Relaxed structures: I4/mmm Ca2ZnN2(001) on Pnnm CaBr2(100)

7 cells of Ca2ZnN2(001) on 3 of CaBr2(100), with [2-10] along [01-1]; the film is strained by +3.0% and −2.1% in the plane and −0.2% along its normal. The learned potential PET-MAD placed the film on the substrate, for up to three pairs of terminations. DFT then relaxed up to 6 Å on each side of the interface, with the rest of the substrate held and the rest of the film rigid, and the same atoms of each slab alone.

The interface (36 Br, 74 Ca, 56 N and 28 Zn atoms), relaxed in r2SCAN+rVV10:
194
Lattice="4.3331 6.8963 0 -8.6662 6.8963 0 0 0 60.48" pbc="T T F"
Br 0 2.898 7.458
Br -4.333 9.795 7.458
Br 0 9.795 7.458
Ca -2.166 3.378 9.172
Ca -6.499 10.275 9.172
Ca -2.166 10.275 9.172
Br -6.501 7.845 10.733
Br -2.168 7.845 10.733
Br 2.165 7.845 10.733
Br -4.333 4.471 10.815
Br 0 4.471 10.815
Br -4.333 11.367 10.815
Ca -4.335 6.867 12.404
Ca -0.002 6.867 12.404
Ca -4.335 13.764 12.404
Br -6.5 5.697 13.897
Br -2.167 5.697 13.897
Br 2.167 5.697 13.897
Br 0 2.249 14.224
Br -4.333 9.145 14.224
Br 0 9.145 14.224
Ca -2.166 3.448 15.71
Ca 2.166 3.448 15.71
Ca -2.166 10.344 15.71
Br -4.333 4.648 17.195
Br 0 4.648 17.195
Br -4.333 11.544 17.195
Br -6.5 8.096 17.522
Br -2.166 8.096 17.522
Br 2.166 8.096 17.522
Ca 0 0 19.007
Ca -4.333 6.896 19.007
Ca 0 6.896 19.007
Br -6.5 5.697 20.493
Br -2.167 5.697 20.493
Br 2.167 5.697 20.493
Br 0 2.249 20.82
Br -4.333 9.145 20.82
Br 0 9.145 20.82
Ca -2.163 3.432 22.294
Ca -6.504 10.329 22.296
Ca -2.163 10.325 22.294
Br -4.324 4.439 23.942
Br -0.006 4.46 23.944
Br -2.158 7.958 23.948
Br -4.333 11.331 23.931
Br -6.505 7.989 23.991
Br 2.171 7.989 23.993
Ca -4.324 6.822 25.516
Ca 0.001 6.837 25.545
Ca -4.334 13.694 25.527
Br -6.486 5.968 27.109
Br 2.171 6.005 27.155
Br -2.171 6.25 27.253
Ca 0.768 1.92 30.228
Ca -1.104 4.881 30.174
Ca -6.055 5.859 30.185
Ca 2.003 6.839 30.183
Ca -2.94 7.815 30.182
Ca 0.141 9.808 30.22
Ca -4.81 10.792 30.194
N -1.714 2.417 30.409
N 1.371 4.37 30.446
N -0.467 7.342 30.434
N -5.421 8.328 30.414
N -2.341 10.283 30.424
N -3.58 5.36 30.46
N -4.192 13.25 30.451
Zn -1.712 2.415 32.236
Zn -5.413 8.327 32.239
Zn -2.338 10.285 32.247
Zn 1.374 4.378 32.264
Zn -3.578 5.364 32.275
Zn -0.465 7.341 32.255
Zn -4.192 13.25 32.267
N -1.711 2.412 34.061
N 1.384 4.384 34.086
N -3.568 5.368 34.096
N -0.474 7.337 34.078
N -5.425 8.322 34.064
N -2.33 10.294 34.072
N -4.188 13.249 34.089
Ca 0.765 1.919 34.28
Ca -1.093 4.876 34.279
Ca -6.045 5.86 34.279
Ca 2.002 6.845 34.279
Ca -2.948 7.829 34.279
Ca 0.145 9.801 34.281
Ca -4.807 10.787 34.28
Ca -1.711 2.412 36.451
Ca 1.384 4.382 36.451
Ca -3.568 5.367 36.451
Ca -0.473 7.338 36.451
Ca -5.425 8.323 36.451
Ca -2.33 10.293 36.451
Ca -4.187 13.249 36.451
N 0.764 1.919 36.661
N -1.093 4.874 36.661
N -6.045 5.859 36.661
N 2.002 6.845 36.661
N -2.95 7.83 36.661
N 0.145 9.8 36.661
N -4.807 10.785 36.661
Zn 0.764 1.919 38.487
Zn -1.093 4.875 38.487
Zn -6.045 5.86 38.487
Zn 2.002 6.845 38.487
Zn -2.95 7.83 38.487
Zn 0.145 9.801 38.487
Zn -4.807 10.786 38.487
N 0.764 1.919 40.314
N -1.093 4.875 40.314
N -6.045 5.86 40.314
N 2.002 6.845 40.314
N -2.95 7.83 40.314
N 0.145 9.801 40.314
N -4.807 10.786 40.314
Ca -1.711 2.412 40.522
Ca 1.384 4.382 40.522
Ca -3.568 5.367 40.522
Ca -0.473 7.338 40.522
Ca -5.425 8.323 40.522
Ca -2.33 10.293 40.522
Ca -4.187 13.249 40.522
Ca 0.765 1.919 42.704
Ca -1.092 4.875 42.704
Ca -6.044 5.86 42.704
Ca 2.003 6.845 42.704
Ca -2.949 7.83 42.704
Ca 0.146 9.801 42.704
Ca -4.806 10.786 42.704
N -1.712 2.411 42.914
N 1.383 4.382 42.914
N -3.569 5.367 42.914
N -0.474 7.337 42.914
N -5.426 8.322 42.914
N -2.331 10.293 42.914
N -4.188 13.248 42.914
Zn -1.712 2.412 44.74
Zn 1.383 4.382 44.74
Zn -3.569 5.367 44.74
Zn -0.474 7.338 44.74
Zn -5.426 8.323 44.74
Zn -2.331 10.293 44.74
Zn -4.188 13.249 44.74
N -1.712 2.412 46.566
N 1.383 4.382 46.566
N -3.569 5.367 46.566
N -0.474 7.338 46.566
N -5.426 8.323 46.566
N -2.331 10.293 46.566
N -4.188 13.249 46.566
Ca 0.765 1.919 46.774
Ca -1.092 4.875 46.774
Ca -6.044 5.86 46.774
Ca 2.003 6.845 46.774
Ca -2.949 7.83 46.774
Ca 0.146 9.801 46.774
Ca -4.806 10.786 46.774
Ca -1.71 2.411 48.935
Ca 1.385 4.381 48.935
Ca -3.567 5.367 48.935
Ca -0.472 7.337 48.935
Ca -5.424 8.322 48.935
Ca -2.329 10.293 48.935
Ca -4.186 13.248 48.935
N 0.765 1.916 49.137
N -1.092 4.872 49.137
N -6.044 5.857 49.137
N 2.003 6.842 49.137
N -2.949 7.827 49.137
N 0.146 9.798 49.137
N -4.806 10.783 49.137
Zn 0.767 1.921 50.956
Zn -1.09 4.876 50.956
Zn -6.042 5.862 50.956
Zn 2.005 6.847 50.956
Zn -2.947 7.832 50.956
Zn 0.148 9.802 50.956
Zn -4.804 10.787 50.956
N 0.766 1.921 52.783
N -1.091 4.877 52.783
N -6.043 5.862 52.783
N 2.004 6.847 52.783
N -2.948 7.832 52.783
N 0.147 9.803 52.783
N -4.805 10.788 52.783
Ca -1.706 2.413 53.017
Ca 1.389 4.384 53.017
Ca -3.563 5.369 53.017
Ca -0.468 7.339 53.017
Ca -5.42 8.325 53.017
Ca -2.325 10.295 53.017
Ca -4.182 13.25 53.017

The strained slab of I4/mmm Ca2ZnN2(001) alone (56 Ca, 56 N and 28 Zn atoms), relaxed in r2SCAN+rVV10:
140
Lattice="4.3331 6.8963 0 -8.6662 6.8963 0 0 0 35.84" pbc="T T F"
Ca 0.767 1.923 6.532
Ca -1.09 4.879 6.532
Ca -6.041 5.864 6.532
Ca 2.005 6.849 6.532
Ca -2.946 7.835 6.532
Ca 0.149 9.805 6.532
Ca -4.803 10.79 6.532
N -1.71 2.418 6.737
N 1.385 4.388 6.737
N -3.567 5.373 6.737
N -0.471 7.343 6.737
N -5.424 8.328 6.737
N -2.329 10.299 6.737
N -4.186 13.254 6.737
Zn -1.709 2.414 8.562
Zn 1.386 4.384 8.562
Zn -3.566 5.37 8.562
Zn -0.471 7.34 8.562
Zn -5.423 8.325 8.562
Zn -2.328 10.296 8.562
Zn -4.185 13.251 8.562
N -1.709 2.411 10.382
N 1.386 4.382 10.382
N -3.566 5.367 10.382
N -0.471 7.337 10.382
N -5.423 8.322 10.382
N -2.328 10.293 10.382
N -4.185 13.248 10.382
Ca 0.768 1.919 10.594
Ca -1.089 4.875 10.594
Ca -6.041 5.86 10.594
Ca 2.006 6.845 10.594
Ca -2.946 7.831 10.594
Ca 0.149 9.801 10.594
Ca -4.803 10.786 10.594
Ca -1.708 2.412 12.759
Ca 1.387 4.382 12.759
Ca -3.566 5.367 12.759
Ca -0.47 7.338 12.759
Ca -5.423 8.323 12.759
Ca -2.327 10.293 12.759
Ca -4.184 13.249 12.759
N 0.767 1.919 12.969
N -1.09 4.874 12.969
N -6.042 5.859 12.969
N 2.005 6.845 12.969
N -2.947 7.83 12.969
N 0.148 9.8 12.969
N -4.804 10.785 12.969
Zn 0.767 1.919 14.795
Zn -1.09 4.875 14.795
Zn -6.042 5.86 14.795
Zn 2.005 6.845 14.795
Zn -2.947 7.83 14.795
Zn 0.148 9.801 14.795
Zn -4.804 10.786 14.795
N 0.767 1.919 16.621
N -1.09 4.875 16.621
N -6.042 5.86 16.621
N 2.005 6.845 16.621
N -2.947 7.83 16.621
N 0.148 9.801 16.621
N -4.804 10.786 16.621
Ca -1.708 2.412 16.83
Ca 1.387 4.382 16.83
Ca -3.565 5.367 16.83
Ca -0.47 7.338 16.83
Ca -5.422 8.323 16.83
Ca -2.328 10.293 16.83
Ca -4.184 13.249 16.83
Ca 0.768 1.919 19.011
Ca -1.089 4.875 19.011
Ca -6.042 5.86 19.011
Ca 2.006 6.845 19.011
Ca -2.946 7.83 19.011
Ca 0.148 9.801 19.011
Ca -4.803 10.786 19.011
N -1.709 2.411 19.221
N 1.386 4.382 19.221
N -3.566 5.367 19.221
N -0.471 7.337 19.221
N -5.423 8.322 19.221
N -2.328 10.293 19.221
N -4.185 13.248 19.221
Zn -1.709 2.412 21.047
Zn 1.386 4.382 21.047
Zn -3.566 5.367 21.047
Zn -0.471 7.338 21.047
Zn -5.423 8.323 21.047
Zn -2.328 10.293 21.047
Zn -4.185 13.249 21.047
N -1.709 2.412 22.874
N 1.386 4.382 22.874
N -3.566 5.367 22.874
N -0.471 7.338 22.874
N -5.423 8.323 22.874
N -2.328 10.293 22.874
N -4.185 13.249 22.874
Ca 0.768 1.919 23.082
Ca -1.089 4.875 23.082
Ca -6.041 5.86 23.082
Ca 2.006 6.845 23.082
Ca -2.946 7.83 23.082
Ca 0.149 9.801 23.082
Ca -4.803 10.786 23.082
Ca -1.708 2.411 25.243
Ca 1.387 4.381 25.243
Ca -3.565 5.367 25.243
Ca -0.47 7.337 25.243
Ca -5.422 8.322 25.243
Ca -2.327 10.293 25.243
Ca -4.184 13.248 25.243
N 0.768 1.916 25.445
N -1.089 4.872 25.445
N -6.041 5.857 25.445
N 2.006 6.842 25.445
N -2.946 7.827 25.445
N 0.149 9.798 25.445
N -4.803 10.783 25.445
Zn 0.77 1.921 27.264
Zn -1.087 4.876 27.264
Zn -6.039 5.862 27.264
Zn 2.008 6.847 27.264
Zn -2.944 7.832 27.264
Zn 0.151 9.802 27.264
Zn -4.801 10.787 27.264
N 0.769 1.921 29.091
N -1.088 4.877 29.091
N -6.04 5.862 29.091
N 2.007 6.847 29.091
N -2.945 7.833 29.091
N 0.15 9.803 29.091
N -4.802 10.788 29.091
Ca -1.703 2.413 29.325
Ca 1.392 4.384 29.325
Ca -3.56 5.369 29.325
Ca -0.465 7.339 29.325
Ca -5.417 8.325 29.325
Ca -2.322 10.295 29.325
Ca -4.179 13.25 29.325
